Relaxed structures: Li2Ba2ThS5

Films of Li2Ba2ThS5 were cut with (010) or (100) faces. Each has the bulk's composition, and bare surfaces. Indices refer to the conventional cell of the ordered crystal (C2/m). The in-plane lattice was held at the bulk's, and all atoms relaxed.

Li2Ba2ThS5 (C2/m), relaxed in PBEsol (VASP):
{"group": "C2/m", "cell": {"a": 13.556, "b": 4.191, "c": 9.617, "beta": 118.08}, "sites": [["Ba", "4i", 0.1713, 0, 0.7079], ["Li", "4i", 0.0747, 0.5, 0.3286], ["S", "2d", 0, 0.5, 0.5], ["S", "4i", 0.108, 0.5, 0.9327], ["S", "4i", 0.1589, 0, 0.3079], ["Th", "2a", 0, 0, 0]]}

Li2Ba2ThS5 (C2/m), relaxed in r2SCAN (VASP):
{"group": "C2/m", "cell": {"a": 13.744, "b": 4.234, "c": 9.753, "beta": 117.6}, "sites": [["Ba", "4i", 0.1722, 0, 0.7047], ["Li", "4i", 0.0696, 0.5, 0.3247], ["S", "2d", 0, 0.5, 0.5], ["S", "4i", 0.1079, 0.5, 0.9332], ["S", "4i", 0.1546, 0, 0.3052], ["Th", "2a", 0, 0, 0]]}

The (010) surface of Li2Ba2ThS5 (C2/m), 8.4 Å film, relaxed in HSE06 (VASP):
40
Lattice="12.6198 -0.0398 0 -2.5906 9.4251 0 0 0 19.2854" pbc="T T F"
S -1.295 4.713 6.047
Li 11.668 2.472 6.267
Li -1.639 6.914 6.267
S 6.757 2.723 6.39
S 3.272 6.663 6.39
S 1.258 1.707 6.637
S 8.771 7.678 6.637
Th 5.015 4.693 6.839
Ba 4.104 0.396 6.914
Ba 5.925 8.989 6.914
Ba 9.104 4.582 8.002
Ba 0.925 4.803 8.002
Th 0 0 8.28
S 10.329 1.523 8.355
S -0.3 7.862 8.355
S 3.946 3.21 8.702
S 6.083 6.176 8.702
Li 6.39 2.263 8.842
Li 3.639 7.122 8.842
S 6.31 -0.02 9.02
S -1.295 4.713 10.266
Li 11.244 2.389 10.444
Li -1.215 6.996 10.444
S 1.068 1.483 10.584
S 8.961 7.902 10.584
S 7.305 3.13 10.93
S 2.724 6.256 10.93
Th 5.015 4.693 11.005
Ba 8.53 0.07 11.283
Ba 1.499 9.315 11.283
Th 0 0 12.447
Ba 0.91 4.296 12.371
Ba 9.119 5.089 12.371
S 3.756 2.985 12.648
S 6.273 6.4 12.648
S 10.878 1.93 12.896
S -0.848 7.455 12.896
Li 5.966 2.181 13.018
Li 4.063 7.204 13.018
S 6.31 -0.02 13.239

The (010) surface of Li2Ba2ThS5 (C2/m), 8.4 Å film, relaxed in PBEsol (VASP):
40
Lattice="12.391 0.0012 0 -2.5136 9.2831 0 0 0 19.2854" pbc="T T F"
S -1.257 4.642 6.109
Li 11.424 2.436 6.306
Li -1.546 6.848 6.306
S 6.669 2.661 6.404
S 3.209 6.623 6.404
S 1.266 1.692 6.686
S 8.611 7.592 6.686
Th 4.939 4.642 6.815
Ba 4.063 0.383 6.901
Ba 5.814 8.902 6.901
Ba 8.934 4.581 8.059
Ba 0.943 4.703 8.059
Th 0 0 8.33
S 10.102 1.538 8.381
S -0.224 7.746 8.381
S 3.888 3.163 8.69
S 5.99 6.121 8.69
Li 6.299 2.263 8.832
Li 3.579 7.021 8.832
S 6.196 0.001 9.033
S -1.257 4.642 10.253
Li 11.031 2.38 10.453
Li -1.154 6.904 10.453
S 1.051 1.479 10.595
S 8.827 7.805 10.595
S 7.228 3.105 10.905
S 2.649 6.179 10.905
Th 4.939 4.642 10.956
Ba 8.396 0.062 11.227
Ba 1.482 9.222 11.227
Ba 0.876 4.259 12.385
Ba 9.002 5.025 12.385
Th 0 0 12.47
S 3.672 2.95 12.599
S 6.205 6.334 12.599
S 10.661 1.982 12.881
S -0.784 7.302 12.881
Li 5.906 2.207 12.98
Li 3.971 7.077 12.98
S 6.196 0.001 13.176

The (010) surface of Li2Ba2ThS5 (C2/m), 8.4 Å film, relaxed in r2SCAN (VASP):
40
Lattice="12.6439 -0.0313 0 -2.5893 9.4041 0 0 0 19.2854" pbc="T T F"
S -1.295 4.702 6.093
Li 11.655 2.46 6.303
Li -1.6 6.913 6.303
S 6.792 2.72 6.378
S 3.262 6.652 6.378
S 1.253 1.702 6.636
S 8.802 7.671 6.636
Th 5.027 4.686 6.801
Ba 4.117 0.368 6.872
Ba 5.937 9.005 6.872
Ba 9.107 4.613 8.048
Ba 0.948 4.76 8.048
Th 0 0 8.298
S 10.337 1.523 8.382
S -0.282 7.85 8.382
S 3.976 3.186 8.682
S 6.079 6.187 8.682
Li 6.393 2.258 8.828
Li 3.662 7.115 8.828
S 6.322 -0.016 8.991
S -1.295 4.702 10.295
Li 11.278 2.397 10.458
Li -1.224 6.976 10.458
S 1.051 1.5 10.603
S 9.003 7.873 10.603
S 7.334 3.132 10.904
S 2.721 6.241 10.904
Th 5.027 4.686 10.988
Ba 8.564 0.042 11.237
Ba 1.49 9.33 11.237
Ba 0.91 4.318 12.414
Ba 9.145 5.054 12.414
Th 0 0 12.484
S 3.775 2.984 12.65
S 6.28 6.389 12.65
S 10.879 1.935 12.907
S -0.824 7.438 12.907
Li 6.016 2.195 12.983
Li 4.038 7.178 12.983
S 6.322 -0.016 13.193

The (100) surface of Li2Ba2ThS5 (C2/m), 12.0 Å film, relaxed in HSE06 (VASP):
20
Lattice="9.7746 0 0 0 4.2135 0 0 0 23.0802" pbc="T T F"
S 5.829 2.107 6.8
S 1.915 0 7.031
Ba 9.067 2.107 6.979
Li 6.206 0 7.801
Th 3.481 2.107 8.153
S 8.311 0 8.875
Li 0.831 0 9.344
S 4.641 0 9.672
S 1.608 2.107 10.181
Ba 7.012 2.107 10.799
Ba 2.709 0 12.281
S 8.112 0 12.899
S 5.08 2.107 13.408
Li 8.889 2.107 13.736
S 1.409 2.107 14.205
Th 6.24 0 14.927
Li 3.515 2.107 15.28
S 7.805 2.107 16.049
Ba 0.654 0 16.101
S 3.892 0 16.28

The (100) surface of Li2Ba2ThS5 (C2/m), 12.0 Å film, relaxed in PBEsol (VASP):
20
Lattice="9.6173 0 0 0 4.1906 0 0 0 23.0802" pbc="T T F"
S 5.732 2.095 6.841
Ba 8.913 2.095 7.015
S 1.859 0 7.093
Li 6.08 0 7.827
Th 3.401 2.095 8.212
S 8.158 0 8.898
Li 0.806 0 9.387
S 4.557 0 9.714
S 1.549 2.095 10.237
Ba 6.894 2.095 10.787
Ba 2.67 0 12.293
S 8.015 0 12.843
S 5.008 2.095 13.366
Li 8.758 2.095 13.693
S 1.406 2.095 14.182
Th 6.163 0 14.868
Li 3.484 2.095 15.253
S 7.705 2.095 15.987
Ba 0.651 0 16.066
S 3.832 0 16.239

The (100) surface of Li2Ba2ThS5 (C2/m), 12.0 Å film, relaxed in r2SCAN (VASP):
20
Lattice="9.754 0 0 0 4.2342 0 0 0 23.0802" pbc="T T F"
S 5.815 2.117 6.797
Ba 9.053 2.117 6.941
S 1.919 0 7.024
Li 6.185 0 7.806
Th 3.472 2.117 8.167
S 8.294 0 8.847
Li 0.825 0 9.319
S 4.635 0 9.69
S 1.569 2.117 10.178
Ba 7.025 2.117 10.789
Ba 2.675 0 12.291
S 8.131 0 12.902
S 5.065 2.117 13.391
Li 8.875 2.117 13.761
S 1.406 2.117 14.233
Th 6.228 0 14.914
Li 3.515 2.117 15.274
Ba 0.647 0 16.139
S 7.781 2.117 16.056
S 3.885 0 16.283
